Relaxed crystal structures

YNi3Sn2 (P-62m), relaxed in r2SCAN:
{"group": "P-62m", "cell": {"a": 9.218, "c": 4.222}, "sites": [["Y", "1a", 0, 0, 0], ["Y", "2d", "1/3", "2/3", 0.5], ["Ni", "3g", 0.2918, 0, 0.5], ["Ni", "6j", 0.1659, 0.7912, 0], ["Sn", "3f", 0.468, 0, 0], ["Sn", "3g", 0.7424, 0, 0.5]]}

Y6Ni2Ga (Immm), relaxed in r2SCAN:
{"group": "Immm", "cell": {"a": 9.357, "b": 9.656, "c": 9.89}, "sites": [["Y", "8n", 0.2823, 0.1793, 0], ["Y", "8m", 0.3077, 0, 0.3272], ["Y", "8l", 0, 0.1954, 0.2352], ["Ni", "4j", 0.5, 0, 0.1182], ["Ni", "4g", 0, 0.3492, 0], ["Ga", "2c", 0.5, 0.5, 0], ["Ga", "2a", 0, 0, 0]]}

Y6NiGa2 (Immm), relaxed in r2SCAN:
{"group": "Immm", "cell": {"a": 9.356, "b": 9.703, "c": 10.311}, "sites": [["Y", "8n", 0.2848, 0.181, 0], ["Y", "8m", 0.3115, 0, 0.313], ["Y", "8l", 0, 0.1893, 0.2413], ["Ni", "4j", 0.5, 0, 0.1118], ["Ga", "4g", 0, 0.3461, 0], ["Ga", "2c", 0.5, 0.5, 0], ["Ga", "2a", 0, 0, 0]]}

Ca13Ni2Sn2 (Immm), relaxed in r2SCAN:
{"group": "Immm", "cell": {"a": 9.877, "b": 10.329, "c": 10.909}, "sites": [["Ca", "8n", 0.3051, 0.1831, 0], ["Ca", "8m", 0.2763, 0, 0.2826], ["Ca", "8l", 0, 0.2423, 0.1985], ["Ca", "2c", 0.5, 0.5, 0], ["Ni", "4j", 0.5, 0, 0.1052], ["Sn", "2d", 0.5, 0, 0.5], ["Sn", "2a", 0, 0, 0]]}

La12Ni2Sn3 (I4/mmm), relaxed in r2SCAN:
{"group": "I4/mmm", "cell": {"a": 9.714, "c": 11.363}, "sites": [["La", "8h", 0.3106, 0.3106, 0], ["La", "16n", 0, 0.2479, 0.2018], ["Ni", "4e", 0, 0, 0.3811], ["Sn", "2a", 0, 0, 0], ["Sn", "4c", 0, 0.5, 0]]}

La6NiSn2 (Immm), relaxed in r2SCAN:
{"group": "Immm", "cell": {"a": 9.735, "b": 10.487, "c": 11.318}, "sites": [["La", "8n", 0.2965, 0.1779, 0], ["La", "8m", 0.3075, 0, 0.3011], ["La", "8l", 0, 0.1895, 0.2462], ["Ni", "4j", 0.5, 0, 0.1195], ["Sn", "4g", 0, 0.3547, 0], ["Sn", "2c", 0.5, 0.5, 0], ["Sn", "2a", 0, 0, 0]]}

Y13Ni2Ga4 (Immm), no spin, relaxed in r2SCAN:
{"group": "Immm", "cell": {"a": 9.725, "b": 10.484, "c": 10.24}, "sites": [["Y", "8n", 0.3176, 0.2117, 0], ["Y", "8m", 0.3154, 0, 0.2897], ["Y", "8l", 0, 0.1868, 0.1949], ["Y", "2c", 0.5, 0.5, 0], ["Ni", "4j", 0.5, 0, 0.1063], ["Ga", "4g", 0, 0.3805, 0], ["Ga", "4e", 0.1327, 0, 0]]}

Y6NiCd2 (Immm), relaxed in r2SCAN:
{"group": "Immm", "cell": {"a": 9.396, "b": 9.883, "c": 10.667}, "sites": [["Y", "8n", 0.2982, 0.18, 0], ["Y", "8m", 0.3095, 0, 0.3037], ["Y", "8l", 0, 0.1902, 0.2459], ["Ni", "4j", 0.5, 0, 0.1153], ["Cd", "4g", 0, 0.3448, 0], ["Cd", "2c", 0.5, 0.5, 0], ["Cd", "2a", 0, 0, 0]]}

Y6NiAl2 (Immm), relaxed in r2SCAN:
{"group": "Immm", "cell": {"a": 9.398, "b": 9.655, "c": 10.557}, "sites": [["Y", "8n", 0.2892, 0.1841, 0], ["Y", "8m", 0.3089, 0, 0.3062], ["Y", "8l", 0, 0.1911, 0.2412], ["Ni", "4j", 0.5, 0, 0.1106], ["Al", "4g", 0, 0.3516, 0], ["Al", "2c", 0.5, 0.5, 0], ["Al", "2a", 0, 0, 0]]}

Y12Ni2Al5 (Immm), no spin, relaxed in r2SCAN:
{"group": "Immm", "cell": {"a": 9.874, "b": 9.791, "c": 10.449}, "sites": [["Y", "8n", 0.3207, 0.2247, 0], ["Y", "8m", 0.3183, 0, 0.2849], ["Y", "8l", 0, 0.1819, 0.2183], ["Al", "2c", 0.5, 0.5, 0], ["Ni", "4j", 0.5, 0, 0.1074], ["Al", "4g", 0, 0.3649, 0], ["Al", "4e", 0.1268, 0, 0]]}

Y13Ni2Al3 (Immm), relaxed in r2SCAN:
{"group": "Immm", "cell": {"a": 9.311, "b": 9.775, "c": 11.049}, "sites": [["Y", "8n", 0.2924, 0.1819, 0], ["Y", "8m", 0.3141, 0, 0.2999], ["Y", "8l", 0, 0.1919, 0.2304], ["Y", "2c", 0.5, 0.5, 0], ["Ni", "4j", 0.5, 0, 0.1079], ["Al", "4g", 0, 0.3578, 0], ["Al", "2a", 0, 0, 0]]}

Y6NiIn2 (Immm), relaxed in r2SCAN:
{"group": "Immm", "cell": {"a": 9.466, "b": 9.823, "c": 10.814}, "sites": [["Y", "8n", 0.2993, 0.1824, 0], ["Y", "8m", 0.3119, 0, 0.3017], ["Y", "8l", 0, 0.1922, 0.2448], ["Ni", "4j", 0.5, 0, 0.1144], ["In", "4g", 0, 0.3433, 0], ["In", "2c", 0.5, 0.5, 0], ["In", "2a", 0, 0, 0]]}

Y6NiTl2 (Immm), relaxed in r2SCAN:
{"group": "Immm", "cell": {"a": 9.466, "b": 9.893, "c": 10.777}, "sites": [["Y", "8n", 0.3003, 0.1806, 0], ["Y", "8m", 0.3132, 0, 0.3034], ["Y", "8l", 0, 0.192, 0.2455], ["Ni", "4j", 0.5, 0, 0.116], ["Tl", "4g", 0, 0.3399, 0], ["Tl", "2c", 0.5, 0.5, 0], ["Tl", "2a", 0, 0, 0]]}
